Relaxed surfaces of SrBa3Re2Ti2O12 (Pn-3m)

Miller indices refer to the conventional cell with roughly a = 8.0 Å. A slab's termination, or an adsorbate's site, needn't be the most stable one. Unless it was free, the lattice is the bulk crystal's, which may come from another functional.

A (100) slab (12 Ba, 48 O, 8 Re, 4 Sr and 8 Ti atoms, net moment 0.4 μB), relaxed in r2SCAN with the first 40 atoms held:
80
Lattice="7.9979 0 0 0 7.9979 0 0 0 29.8105" pbc="T T F"
O 0.016 0.016 11.916
O 3.983 0.016 11.895
Sr 1.999 1.999 11.905
Ba 5.998 1.999 11.905
O 0.016 3.983 11.895
O 3.983 3.983 11.916
Ba 1.999 5.998 11.905
Ba 5.998 5.998 11.905
Ti 0 0 13.903
O 1.988 0.018 13.884
Re 3.999 0 13.903
O 0.018 1.988 13.884
O 3.981 2.011 13.884
Re 0 3.999 13.903
O 2.011 3.981 13.884
Ti 3.999 3.999 13.903
O 5.987 4.016 13.921
O 4.016 5.987 13.921
O 7.98 6.01 13.921
O 6.01 7.98 13.921
Ba 1.999 1.999 15.9
Ba 5.998 1.999 15.9
O 4.015 4.015 15.889
O 7.982 4.015 15.911
Ba 1.999 5.998 15.9
Sr 5.998 5.998 15.9
O 4.015 7.982 15.911
O 7.982 7.982 15.889
Re 0 0 17.897
O 2.011 0.018 17.916
Ti 3.999 0 17.897
O 0.018 2.011 17.916
O 3.981 1.988 17.916
Ti 0 3.999 17.897
O 1.988 3.981 17.916
Re 3.999 3.999 17.897
O 6.01 4.016 17.879
O 4.016 6.01 17.879
O 7.98 5.987 17.879
O 5.987 7.98 17.879
Ba 5.998 1.999 7.944
O 4.039 4.039 7.872
O 7.969 4.027 7.925
Ba 1.999 5.998 7.944
O 4.027 7.969 7.925
O 7.958 7.958 7.872
Ba 1.999 1.999 7.965
Sr 5.998 5.998 8.192
Ti 3.993 0.006 9.826
Ti 0.006 3.993 9.826
Re 0.002 0.002 9.875
O 2.016 0.023 9.862
O 0.023 2.016 9.862
O 3.976 1.983 9.862
O 1.983 3.976 9.862
Re 3.997 3.997 9.875
O 6.016 4.006 9.869
O 4.006 6.016 9.869
O 7.991 5.981 9.869
O 5.981 7.991 9.869
O 0.014 0.014 19.91
O 3.956 0.043 19.92
Ba 5.998 1.999 19.948
O 0.043 3.956 19.92
O 3.985 3.985 19.91
Ba 1.999 5.998 19.948
Sr 1.999 1.999 19.974
Ba 5.998 5.998 19.967
Ti 0.054 0.054 21.765
Ti 3.945 3.945 21.765
Re 7.981 4.015 21.818
Re 4.015 7.981 21.818
O 1.982 0.027 21.855
O 5.98 0.009 21.901
O 0.027 1.982 21.855
O 3.972 2.017 21.855
O 2.017 3.972 21.855
O 6.017 3.99 21.901
O 0.009 5.98 21.901
O 3.99 6.017 21.901

A (211) slab (24 Ba, 96 O, 16 Re, 8 Sr and 16 Ti atoms, net moment 2.7 μB), relaxed in r2SCAN with the first 48 atoms held:
160
Lattice="11.3107 0 0 0 13.8477 0 0 0 28.8604" pbc="T T F"
O 1.41 1.172 12.81
O 4.246 1.151 12.78
O 7.065 1.151 12.78
O 9.901 1.172 12.81
O 1.393 8.083 12.819
O 4.262 8.062 12.789
O 7.049 8.062 12.789
O 9.917 8.083 12.819
O 2.805 3.446 13.614
O 8.506 3.446 13.614
Sr 0 3.452 13.622
Ba 5.655 3.452 13.622
Ti 0 6.914 13.622
Ti 5.655 6.914 13.622
Sr 0 10.376 13.622
O 2.805 10.382 13.631
Ba 5.655 10.376 13.622
O 8.506 10.382 13.631
Re 0 13.838 13.622
Re 5.655 13.838 13.622
O 1.393 5.745 14.426
O 9.917 5.745 14.426
O 1.41 12.656 14.435
O 9.901 12.656 14.435
O 4.262 5.766 14.456
O 7.049 5.766 14.456
O 4.246 12.677 14.465
O 7.065 12.677 14.465
O 0 1.167 15.249
O 0 8.079 15.232
Ba 2.828 1.142 15.254
O 5.655 1.13 15.276
Ba 8.483 1.142 15.254
Re 2.828 4.604 15.254
Re 8.483 4.604 15.254
O 5.655 8.041 15.258
Ba 2.828 8.066 15.254
Ba 8.483 8.066 15.254
Ti 2.828 11.528 15.254
Ti 8.483 11.528 15.254
O 1.41 10.379 16.043
O 9.901 10.379 16.043
O 1.393 3.442 16.052
O 9.917 3.442 16.052
O 4.262 3.464 16.082
O 7.049 3.464 16.082
O 4.246 10.401 16.073
O 7.065 10.401 16.073
O 9.083 12.564 7.016
O 2.775 7.785 7.581
O 7.607 0.92 7.785
Ba 8.411 10.012 7.848
O 3.804 1.01 7.856
O 9.665 7.812 7.976
O 6.983 7.857 8.145
Re 8.461 13.379 8.412
Ba 2.78 10.21 8.501
Ba 3.023 3.417 8.59
Ba 8.4 3.292 8.659
Ti 8.332 7.003 8.827
O 0.075 10.386 8.837
O 5.692 3.249 8.932
O 0.124 3.339 8.901
O 5.736 10.251 8.856
Ti 2.872 6.807 8.984
Re 3.079 13.775 9.026
O 4.26 12.428 9.065
O 4.345 5.756 9.425
O 1.455 5.698 9.459
O 1.613 12.753 9.538
O 7.185 5.522 9.57
O 9.927 5.58 9.611
O 9.804 12.605 9.593
O 7.115 12.717 9.646
O 2.526 1.313 10.144
Ba 11.203 8.023 10.13
Ti 5.767 11.322 10.213
Ba 11.152 1.032 10.292
Re 5.696 4.541 10.331
Re 11.301 4.532 10.295
O 2.887 8.102 10.313
Sr 5.748 8.063 10.327
Ti 11.225 11.369 10.272
Sr 5.909 1.124 10.368
O 8.434 1.227 10.416
O 8.439 7.992 10.444
O 4.242 10.391 11.13
O 4.165 3.44 11.166
O 9.922 3.413 11.209
O 7.065 10.348 11.207
O 9.949 10.333 11.228
O 1.417 10.4 11.186
O 7.05 3.406 11.252
O 1.398 3.499 11.291
Ti 8.496 2.273 11.969
Ti 2.799 2.37 12.04
O 0.02 5.734 11.997
Ba 8.49 5.712 12.006
Ba 2.828 5.764 12.038
O 5.651 5.808 11.995
Re 2.824 9.248 11.993
Re 8.492 9.216 12.014
O 0.012 12.689 12.022
Ba 8.478 12.67 11.959
O 5.612 12.753 11.975
Ba 2.831 12.634 12.085
Sr 5.647 5.828 16.616
Sr 5.665 12.737 16.671
Ti 5.66 2.234 16.801
Ti 11.294 2.296 16.796
Ba 0.005 5.772 16.797
Re 0.005 9.213 16.85
Ba 11.305 12.723 16.807
O 8.406 5.748 16.934
Re 5.66 9.177 16.876
O 8.451 12.649 16.91
O 2.851 12.651 16.883
O 2.826 5.703 16.963
O 4.298 1.088 17.678
O 7.031 1.12 17.701
O 1.39 1.16 17.737
O 9.934 1.159 17.709
O 4.289 7.956 17.697
O 9.9 8.072 17.699
O 7.027 7.991 17.772
O 1.414 8.084 17.818
Ba 8.509 10.399 18.434
Ba 2.769 3.399 18.511
Ba 8.538 3.469 18.503
O 11.297 10.388 18.539
Ba 2.796 10.451 18.451
Re 2.842 0.038 18.574
Re 8.501 0.073 18.592
O 11.168 3.461 18.601
Ti 8.577 7.012 18.595
O 5.674 10.323 18.627
O 5.633 3.273 18.692
Ti 2.852 7.184 18.721
O 10.017 5.814 19.259
O 1.426 12.733 19.487
O 4.247 12.698 19.462
O 7.096 12.728 19.49
O 9.898 12.748 19.475
Re 5.638 4.881 19.58
O 4.102 5.832 19.771
O 7.199 5.786 19.786
Ti 5.677 11.704 19.805
Re 0.272 4.857 19.932
Ti 11.299 11.645 19.934
Sr 0.123 1.299 20.003
O 8.501 1.315 20.049
O 8.556 8.196 19.995
O 3.107 8.377 19.993
O 2.917 1.233 20.051
O 1.326 6.287 20.101
Ba 5.658 1.211 20.232
Sr 11.099 8.312 20.193
Ba 5.789 8.108 20.282
O 0.978 3.472 20.85
O 11.236 10.524 21.25

A (221) slab (24 Ba, 96 O, 16 Re, 8 Sr and 16 Ti atoms, net moment 1.8 μB), relaxed in r2SCAN with the first 60 atoms held:
160
Lattice="11.3046 0 0 5.6462 16.965 0 0 0 25.8233" pbc="T T F"
O 7.066 13.661 11.228
O 9.901 13.693 11.237
O 12.718 13.691 11.238
O 15.553 13.66 11.225
Re 2.835 0.946 11.251
Re 8.488 0.946 11.251
O 4.251 5.196 11.274
O 7.068 5.196 11.277
O 9.903 5.165 11.264
O 12.72 5.163 11.265
Ti 5.658 9.428 11.251
Ti 11.311 9.428 11.251
O 2.81 2.841 11.922
Ba 5.661 2.831 11.917
O 8.513 2.842 11.92
Sr 11.314 2.831 11.917
O 5.659 11.311 11.889
Ba 8.485 11.313 11.917
O 11.31 11.294 11.937
Ba 14.137 11.313 11.917
O 1.405 0.491 12.585
O 4.271 0.46 12.573
O 7.057 0.461 12.574
O 9.923 0.493 12.585
Ti 2.835 4.716 12.583
Ti 8.488 4.716 12.583
O 4.266 8.941 12.582
O 7.052 8.939 12.582
O 9.918 8.971 12.592
O 12.704 8.972 12.594
Re 5.658 13.199 12.583
Re 11.311 13.199 12.583
O 2.861 6.591 13.245
Sr 5.661 6.601 13.25
O 8.462 6.59 13.246
Ba 11.314 6.601 13.25
Ba 8.485 15.084 13.25
O 11.311 15.103 13.229
Ba 14.137 15.084 13.25
O 5.658 15.086 13.277
Ti 0.012 0.004 13.916
Ti 5.664 0.004 13.916
O 1.42 4.236 13.892
O 9.907 4.236 13.89
O 4.255 4.269 13.902
O 7.072 4.267 13.903
Re 2.835 8.487 13.916
Re 8.488 8.487 13.916
O 4.251 12.737 13.939
O 7.068 12.737 13.942
O 9.903 12.706 13.928
O 12.72 12.704 13.93
Ba 2.838 1.889 14.582
O 5.664 1.87 14.602
Ba 8.491 1.889 14.582
O 11.317 1.887 14.554
Ba 5.661 10.372 14.582
O 8.513 10.383 14.585
Sr 11.314 10.372 14.582
O 14.114 10.382 14.586
O 5.876 1.186 7.275
O 11.525 1.159 7.316
Ba 5.711 8.249 7.737
O 8.805 8.936 7.744
O 12.461 10.572 7.732
O 3.152 8.826 7.827
O 6.787 10.776 7.801
Ba 8.369 16.689 7.806
Ba 13.998 16.701 7.807
Sr 11.264 8.298 8.004
O 12.686 6.237 8.648
Re 8.392 10.444 8.576
Re 14.068 10.378 8.578
O 4.322 6.183 8.659
O 7.054 6.192 8.656
O 9.965 6.241 8.675
O 7.117 14.639 8.679
O 15.437 14.628 8.655
O 9.808 14.765 8.7
O 12.742 14.769 8.733
Ti 5.675 1.92 8.828
Ti 11.327 1.96 8.839
Ba 11.277 12.563 8.972
Ba 2.843 4.121 9.109
Ba 8.511 4.119 9.114
Sr 5.616 12.6 9.146
O 5.669 3.758 9.156
O 11.31 3.793 9.157
O 14.118 12.122 9.227
O 8.502 12.162 9.282
O 4.173 1.312 9.73
O 7.076 1.293 9.829
O 9.829 1.388 9.763
O 4.476 10.003 9.808
O 10.123 9.971 9.794
Ti 8.478 14.236 9.814
Ti 14.117 14.242 9.818
O 1.42 1.401 9.874
Re 5.689 5.705 9.874
Re 11.342 5.717 9.866
Ba 2.915 7.511 10.527
Ba 8.54 7.512 10.548
O 5.756 7.636 10.529
O 11.418 7.658 10.515
Sr 11.282 15.847 10.611
Ba 5.637 15.926 10.558
O 8.461 16.043 10.6
O 14.14 16.039 10.603
Re 5.669 3.774 15.239
Re 11.322 3.767 15.238
O 4.292 8.099 15.195
O 7.047 8.088 15.181
O 12.699 8.148 15.203
O 9.95 8.168 15.22
Ti 8.493 12.284 15.165
Ti 14.133 12.282 15.163
O 7.062 16.52 15.224
O 9.89 16.545 15.222
O 12.714 16.548 15.221
O 15.542 16.517 15.225
O 11.315 5.644 15.84
O 5.665 5.651 15.788
O 8.499 14.107 15.846
O 14.139 14.103 15.845
Sr 5.676 14.279 15.905
Ba 11.319 14.197 16.007
Ba 2.827 5.792 16.096
Ba 8.489 5.791 16.097
Ti 5.652 7.309 16.622
Ti 11.304 7.335 16.647
O 9.91 11.702 16.629
O 12.728 11.699 16.621
O 1.402 3.293 16.683
O 4.311 3.268 16.681
O 7.033 3.273 16.684
O 9.937 3.292 16.68
O 4.249 11.793 16.668
O 7.085 11.797 16.662
Re 8.492 15.903 16.681
Re 14.158 15.896 16.678
Sr 5.669 0.681 17.123
Ba 11.325 0.697 17.393
O 2.855 0.885 17.433
O 8.514 0.89 17.432
Ti 2.855 2.682 17.58
Ti 8.49 2.685 17.58
Ba 8.48 9.231 17.625
Ba 14.153 9.228 17.643
O 4.288 7.272 17.729
O 7.024 7.299 17.721
O 9.934 7.287 17.742
O 12.683 7.311 17.736
Re 11.321 11.321 17.716
O 7.065 15.476 17.679
O 15.586 15.456 17.675
O 9.928 15.64 17.725
O 12.724 15.66 17.723
Re 5.669 11.54 17.773
O 11.362 10.734 19.311
O 5.707 11.149 19.425

A (210) slab (18 Ba, 72 O, 12 Re, 6 Sr and 12 Ti atoms, net moment 1 μB), relaxed in r2SCAN with the first 40 atoms held:
120
Lattice="7.9979 0 0 0 17.8799 0 0 0 25.6736" pbc="T T F"
O 1.988 0.016 11.507
O 3.983 4.443 11.496
O 0.016 4.453 11.515
Re 0 8.932 11.498
O 2.011 8.94 11.474
Ti 3.999 8.932 11.498
O 5.987 8.925 11.522
O 4.015 13.422 11.5
O 7.982 13.412 11.481
O 6.01 17.848 11.489
Ti 0 17.872 11.498
Re 3.999 17.872 11.498
Sr 1.999 2.674 12.391
Ba 5.998 2.674 12.391
O 7.98 7.142 12.413
O 4.016 7.162 12.403
Ba 1.999 11.613 12.391
Ba 5.998 11.613 12.391
O 4.016 16.065 12.38
O 7.98 16.085 12.37
O 0.016 0.894 13.268
O 3.983 0.904 13.287
O 1.988 5.331 13.276
Ti 0 5.355 13.285
Re 3.999 5.355 13.285
O 6.01 5.379 13.294
O 4.015 9.805 13.282
O 7.982 9.815 13.302
Re 0 14.295 13.285
O 2.011 14.287 13.309
Ti 3.999 14.295 13.285
O 5.987 14.302 13.261
O 3.981 3.548 14.167
O 0.018 3.568 14.157
Ba 1.999 8.036 14.178
Sr 5.998 8.036 14.178
O 0.018 12.504 14.2
O 3.981 12.524 14.19
Ba 1.999 16.976 14.178
Ba 5.998 16.976 14.178
O 5.932 7.127 7.987
O 1.976 7.172 7.995
O 2.015 16.026 8.027
O 4.001 2.399 8.12
O 0.01 2.601 8.1
O 0.104 11.205 8.096
O 3.915 11.381 8.11
O 0.048 13.982 8.126
O 6.052 15.995 8.07
O 3.934 5.119 8.238
Re 4.021 6.869 8.178
Ti 0.075 6.956 8.202
Re 7.95 15.724 8.222
Ti 3.942 15.832 8.229
Ba 5.948 9.931 8.578
Ba 1.974 0.945 8.704
Ba 6.03 0.944 8.713
O 0.008 5.334 8.87
Sr 2.055 9.935 8.887
O 4.025 14.202 8.879
O 3.948 8.257 9.453
Ti 0.027 12.276 9.475
O 0.023 17.103 9.497
Ti 3.991 3.384 9.564
O 0 8.069 9.65
Re 0.004 3.517 9.669
Re 4.001 12.428 9.652
O 6.039 12.47 9.68
O 4.022 16.98 9.666
O 1.975 3.52 9.809
O 6.016 3.55 9.755
O 1.979 12.447 9.752
O 0.008 1.738 10.613
O 0.01 10.711 10.647
O 3.998 10.688 10.648
O 3.976 1.79 10.665
Ba 2.02 6.16 10.698
Ba 6.001 6.181 10.695
Ba 1.981 15.072 10.706
Sr 5.968 15.009 10.759
O 3.999 6.315 15.037
Re 0.011 1.801 15.099
O 2.02 1.794 15.101
Ti 3.99 1.794 15.075
O 5.996 1.774 15.078
O 7.951 6.348 15.06
O 1.977 10.747 15.102
Re 3.987 10.749 15.107
O 5.998 10.686 15.114
Ti 7.988 10.726 15.094
O 0.014 15.211 15.069
O 3.978 15.22 15.101
O 7.994 8.925 15.889
Sr 1.966 13.354 15.944
O 4.028 17.852 15.882
O 0.002 0.027 16.142
Ba 2.016 4.43 16.157
Ba 6.001 4.407 16.202
O 3.968 8.998 16.153
Ba 5.981 13.371 16.161
Ti 4.07 7.024 16.727
O 4.047 2.489 16.848
O 5.988 7.274 16.77
O 0.006 11.466 16.834
Ti 0.071 15.893 16.77
O 7.964 2.622 16.9
O 1.955 7.287 16.925
O 3.915 11.656 16.868
O 2.038 16.153 16.883
O 5.99 16.199 16.942
Re 0.048 7.085 16.977
Re 4.035 16.008 17.069
Sr 5.937 0.851 17.343
Ba 2.102 0.882 17.605
Ba 6.091 9.799 17.586
Ba 1.947 9.96 17.619
O 0.062 14.416 17.642
O 3.98 5.587 17.682
O 7.865 6.003 18.302
O 3.993 15.163 18.553
